Relaxed surfaces of Pd5Cu2Ge (Pbam)

Miller indices refer to the conventional cell with roughly a = 5.4 Å, b = 10.4 Å, c = 4.0 Å. A slab's termination, or an adsorbate's site, needn't be the most stable one. Unless it was free, the lattice is the bulk crystal's, which may come from another functional.

A (201) slab (20 Cu, 10 Ge and 50 Pd atoms), relaxed in r2SCAN:
80
Lattice="9.79 0 0 0 10.2607 0 0 0 24.1431" pbc="T T F"
Pd 2.553 7.527 7.187
Pd 7.448 7.864 7.187
Cu 0.162 6.592 7.292
Cu 5.057 8.799 7.292
Pd 5.139 6.194 7.388
Pd 0.244 9.197 7.388
Ge 7.824 0.007 7.647
Ge 2.929 5.123 7.647
Pd 7.822 5.17 7.754
Pd 2.927 10.221 7.754
Pd 5.539 1.056 7.909
Pd 0.644 4.074 7.909
Cu 0.718 1.453 8.015
Pd 8.028 2.409 7.969
Pd 3.133 2.722 7.969
Cu 5.613 3.677 8.015
Pd 8.93 7.551 9.421
Pd 4.035 7.84 9.421
Pd 1.674 6.237 9.53
Cu 6.524 6.558 9.496
Cu 1.629 8.833 9.496
Pd 6.569 9.154 9.53
Ge 9.221 5.138 9.841
Ge 4.326 10.253 9.841
Pd 9.232 0.017 9.86
Pd 4.337 5.113 9.86
Pd 2.087 1.122 10.19
Cu 7.025 1.42 10.174
Pd 4.608 2.393 10.241
Pd 9.503 2.737 10.241
Cu 2.13 3.71 10.174
Pd 6.982 4.009 10.19
Cu 3.072 6.556 11.687
Pd 5.494 7.547 11.652
Pd 0.599 7.844 11.652
Cu 7.967 8.835 11.687
Pd 8.028 6.234 11.776
Pd 3.133 9.157 11.776
Ge 0.883 0 12.072
Pd 5.778 0 12.072
Pd 0.883 5.13 12.072
Ge 5.778 5.13 12.072
Pd 8.423 1.103 12.367
Pd 3.528 4.027 12.367
Cu 3.589 1.426 12.456
Pd 1.167 2.417 12.491
Pd 6.062 2.713 12.491
Cu 8.484 3.705 12.456
Pd 2.054 7.524 13.902
Pd 6.949 7.867 13.902
Pd 4.575 6.252 13.953
Cu 9.427 6.551 13.97
Cu 4.532 8.84 13.97
Pd 9.47 9.139 13.953
Ge 7.231 0.008 14.302
Ge 2.336 5.123 14.302
Pd 7.22 5.147 14.283
Pd 2.325 10.244 14.283
Pd 4.988 1.107 14.614
Cu 0.138 1.427 14.647
Cu 5.033 3.703 14.647
Pd 0.093 4.024 14.614
Pd 7.522 2.421 14.722
Pd 2.627 2.71 14.722
Cu 5.944 6.584 16.128
Cu 1.049 8.807 16.128
Pd 1.123 6.186 16.234
Pd 8.424 7.539 16.174
Pd 3.529 7.852 16.174
Pd 6.018 9.205 16.234
Pd 8.629 0.04 16.389
Pd 3.734 5.091 16.389
Ge 8.628 5.138 16.496
Ge 3.733 10.253 16.496
Pd 1.523 1.064 16.756
Pd 6.418 4.067 16.756
Cu 6.5 1.461 16.851
Cu 1.605 3.669 16.851
Pd 4.108 2.397 16.956
Pd 9.003 2.733 16.956

A (041) slab (20 Cu, 10 Ge and 50 Pd atoms), relaxed in r2SCAN:
80
Lattice="5.3183 0 0 0 19.3782 0 0 0 23.2802" pbc="T T F"
Cu 1.799 3.684 7.248
Pd 0.826 8.513 7.207
Cu 0.86 13.373 7.248
Pd 1.833 18.202 7.207
Pd 3.166 1.289 7.257
Pd 2.659 6.215 7.326
Ge 5.24 6.219 7.281
Pd 4.812 10.978 7.257
Pd 0.001 15.904 7.326
Ge 2.738 15.908 7.281
Pd 0.516 1.403 7.403
Pd 4.396 3.872 7.428
Cu 3.452 8.743 7.426
Pd 2.143 11.092 7.403
Pd 3.582 13.561 7.428
Cu 4.526 18.432 7.426
Pd 0.924 5.061 9.301
Pd 4.718 7.475 9.347
Pd 1.735 14.75 9.301
Pd 3.259 17.164 9.347
Cu 1.798 0.251 9.352
Ge 0.035 2.702 9.417
Cu 0.861 9.941 9.352
Ge 2.624 12.391 9.417
Pd 2.67 2.743 9.508
Pd 5.307 12.432 9.508
Pd 4.364 0.403 9.645
Cu 3.494 5.212 9.556
Pd 2.066 7.667 9.611
Pd 3.613 10.093 9.645
Cu 4.483 14.901 9.556
Pd 0.593 17.356 9.611
Pd 0.911 1.571 11.499
Pd 4.755 3.977 11.455
Cu 0.824 6.422 11.508
Pd 1.748 11.261 11.499
Pd 3.222 13.666 11.455
Cu 1.835 16.111 11.508
Pd 0 8.919 11.64
Ge 2.659 8.919 11.64
Ge 0 18.608 11.64
Pd 2.659 18.608 11.64
Cu 3.483 1.728 11.772
Pd 2.096 4.173 11.825
Pd 3.57 6.578 11.781
Cu 4.494 11.417 11.772
Pd 0.563 13.862 11.825
Pd 4.407 16.267 11.781
Pd 1.705 7.746 13.636
Pd 0.954 17.435 13.636
Pd 4.725 0.483 13.67
Cu 0.835 2.937 13.724
Pd 3.253 10.172 13.67
Cu 1.824 12.627 13.724
Pd 0.011 5.407 13.772
Pd 2.648 15.096 13.772
Pd 2.059 0.674 13.933
Ge 2.694 5.447 13.863
Cu 4.457 7.898 13.928
Pd 0.6 10.363 13.933
Ge 5.283 15.136 13.863
Cu 3.52 17.587 13.928
Pd 3.583 3.089 13.979
Pd 4.394 12.778 13.979
Pd 1.737 4.277 15.852
Pd 3.175 6.747 15.877
Cu 1.866 9.095 15.854
Pd 0.923 13.966 15.852
Pd 4.802 16.436 15.877
Cu 0.793 18.784 15.854
Pd -0.001 1.935 15.954
Ge 2.58 1.93 15.999
Cu 4.458 4.465 16.032
Pd 0.507 6.861 16.023
Ge 0.079 11.619 15.999
Pd 2.66 11.624 15.954
Cu 3.519 14.155 16.032
Pd 2.153 16.55 16.023
Pd 4.492 9.325 16.073
Pd 3.485 19.015 16.073

A (001) slab (12 Cu, 6 Ge and 30 Pd atoms), relaxed in r2SCAN with the first 16 atoms held:
48
Lattice="5.3183 0 0 0 10.2607 0 0 0 24.5542" pbc="T T F"
Pd 0 0 11.25
Ge 2.659 0 11.25
Pd 3.215 2.398 11.25
Pd 0.556 2.732 11.25
Ge 0 5.13 11.25
Pd 2.659 5.13 11.25
Pd 4.763 7.528 11.25
Pd 2.104 7.863 11.25
Pd 1.726 1.108 13.305
Cu 4.474 1.415 13.305
Cu 1.815 3.715 13.305
Pd 4.385 4.022 13.305
Pd 0.933 6.239 13.305
Cu 3.503 6.546 13.305
Cu 0.844 8.845 13.305
Pd 3.592 9.153 13.305
Ge 2.659 0 7.1
Ge 0 5.13 7.1
Pd 0 0 7.202
Pd 3.326 2.335 7.151
Pd 0.667 2.795 7.151
Pd 2.659 5.13 7.202
Pd 4.651 7.465 7.151
Pd 1.992 7.926 7.151
Pd 1.752 1.12 9.182
Cu 4.495 1.405 9.211
Cu 1.836 3.725 9.211
Pd 4.411 4.01 9.182
Pd 0.907 6.25 9.182
Cu 3.482 6.535 9.211
Cu 0.823 8.856 9.211
Pd 3.566 9.141 9.182
Pd 0 0 15.351
Ge 2.659 0 15.358
Pd 3.228 2.407 15.368
Pd 0.569 2.723 15.368
Ge 0 5.13 15.358
Pd 2.659 5.13 15.351
Pd 4.75 7.538 15.368
Pd 2.091 7.853 15.368
Pd 1.754 1.082 17.356
Cu 4.487 1.414 17.378
Cu 1.828 3.717 17.378
Pd 4.413 4.048 17.356
Pd 0.905 6.213 17.356
Cu 3.49 6.544 17.378
Cu 0.831 8.847 17.378
Pd 3.564 9.178 17.356

A (100) slab (8 Cu, 4 Ge and 20 Pd atoms), relaxed in r2SCAN:
32
Lattice="4.1097 0 0 0 10.2607 0 0 0 24.1235" pbc="T T F"
Pd 2.055 6.271 7.276
Pd 0 2.737 7.51
Cu 2.055 8.879 7.454
Ge 0 5.124 8.037
Pd 0 0.032 8.295
Pd 0 7.587 8.542
Cu 2.055 1.43 8.714
Pd 2.055 3.984 8.968
Cu 2.055 6.551 9.849
Pd 2.055 9.152 9.915
Pd 0 2.352 10.143
Pd 0 5.108 10.668
Ge 0 10.25 10.83
Pd 0 7.821 11.292
Cu 2.055 3.701 11.535
Pd 2.055 1.105 11.712
Pd 2.055 6.236 12.411
Cu 2.055 8.831 12.589
Pd 0 2.691 12.831
Ge 0 5.119 13.294
Pd 0 10.239 13.455
Pd 0 7.482 13.981
Pd 2.055 4.022 14.209
Cu 2.055 1.421 14.275
Pd 2.055 9.114 15.156
Cu 2.055 6.561 15.41
Pd 0 2.456 15.581
Pd 0 5.162 15.829
Ge 0 10.254 16.087
Pd 0 7.868 16.614
Cu 2.055 3.749 16.669
Pd 2.055 1.14 16.848

A (031) slab (16 Cu, 8 Ge and 40 Pd atoms), relaxed in r2SCAN with the first 25 atoms held:
64
Lattice="5.3183 0 0 0 16.0402 0 0 0 24.5692" pbc="T T F"
Pd 3.215 11.256 10.298
Pd 1.726 8.852 10.621
Pd 0.556 11.47 10.555
Cu 4.474 9.048 10.857
Pd 0 6.564 11.083
Ge 2.659 6.564 11.083
Cu 0.844 4.079 11.31
Pd 3.592 4.275 11.546
Pd 4.763 1.657 11.612
Pd 2.104 1.871 11.869
Pd 0.933 15.293 11.935
Cu 3.503 15.489 12.171
Ge 0 13.004 12.398
Pd 2.659 13.004 12.398
Cu 1.815 10.519 12.624
Pd 3.215 8.098 12.927
Pd 4.385 10.716 12.861
Pd 1.726 5.693 13.25
Pd 0.556 8.311 13.184
Cu 4.474 5.89 13.486
Pd 0 3.405 13.712
Ge 2.659 3.405 13.712
Cu 0.844 0.92 13.939
Pd 3.592 1.116 14.175
Pd 4.763 14.538 14.241
Ge 5.294 3.225 7.246
Pd 2.617 3.173 7.264
Cu 1.752 0.732 7.459
Pd 4.379 0.951 7.637
Pd 3.126 14.429 7.77
Pd 0.476 14.555 7.906
Pd 1.774 12 8.046
Cu 4.472 12.249 8.233
Ge 2.647 9.736 8.431
Pd 5.257 9.751 8.494
Cu 0.815 7.287 8.723
Pd 4.71 4.887 8.9
Pd 3.537 7.463 8.903
Pd 2.04 5.073 9.23
Pd 0.942 2.413 9.355
Cu 3.544 2.637 9.557
Ge 0.031 0.085 9.752
Pd 2.674 0.143 9.808
Cu 1.785 13.689 9.989
Pd 4.354 13.879 10.258
Pd 0.947 12.115 14.53
Pd 2.095 14.755 14.465
Cu 3.52 12.32 14.799
Pd 2.63 9.807 14.951
Ge 5.214 9.855 15.048
Cu 1.842 7.306 15.348
Pd 4.437 7.516 15.521
Pd 3.184 4.947 15.55
Pd 0.512 5.109 15.739
Pd 1.743 2.537 15.88
Cu 4.457 2.731 16.06
Ge 2.595 0.249 16.347
Pd 0.021 0.25 16.301
Cu 0.84 13.794 16.543
Pd 3.524 14.048 16.735
Pd 4.845 11.522 16.887
Pd 2.194 11.613 16.991
Pd 0.937 9.092 17.062
Cu 3.557 9.296 17.229
